Relaxed crystal structures

FeCl2 (P21/c), relaxed in r2SCAN+rVV10:
{"group": "P2_1/c", "cell": {"a": 6.177, "b": 3.549, "c": 6.131, "beta": 109.77}, "sites": [["Fe", "2a", 0, 0, 0], ["Cl", "4e", 0.2365, 0.0143, 0.745]]}

FeBrCl (P2/m), relaxed in r2SCAN+rVV10:
{"group": "P2/m", "cell": {"a": 6.355, "b": 3.632, "c": 6.289, "beta": 107.06}, "sites": [["Fe", "1a", 0, 0, 0], ["Fe", "1f", 0, 0.5, 0.5], ["Br", "2m", 0.2549, 0, 0.7398], ["Cl", "2n", 0.2172, 0.5, 0.2312]]}

FeCl2 (P21/c), relaxed in r2SCAN+rVV10:
{"group": "P2_1/c", "cell": {"a": 5.796, "b": 3.549, "c": 6.133, "beta": 89.66}, "sites": [["Fe", "2a", 0, 0, 0], ["Cl", "4e", 0.2372, 0.0143, 0.3343]]}

FeI2 (P42/nmc), relaxed in r2SCAN+rVV10:
{"group": "P4_2/nmc", "origin": 1, "cell": {"a": 4.241, "c": 12.021}, "sites": [["Fe", "2a", 0, 0, 0], ["I", "4d", 0, 0.5, 0.1276]]}
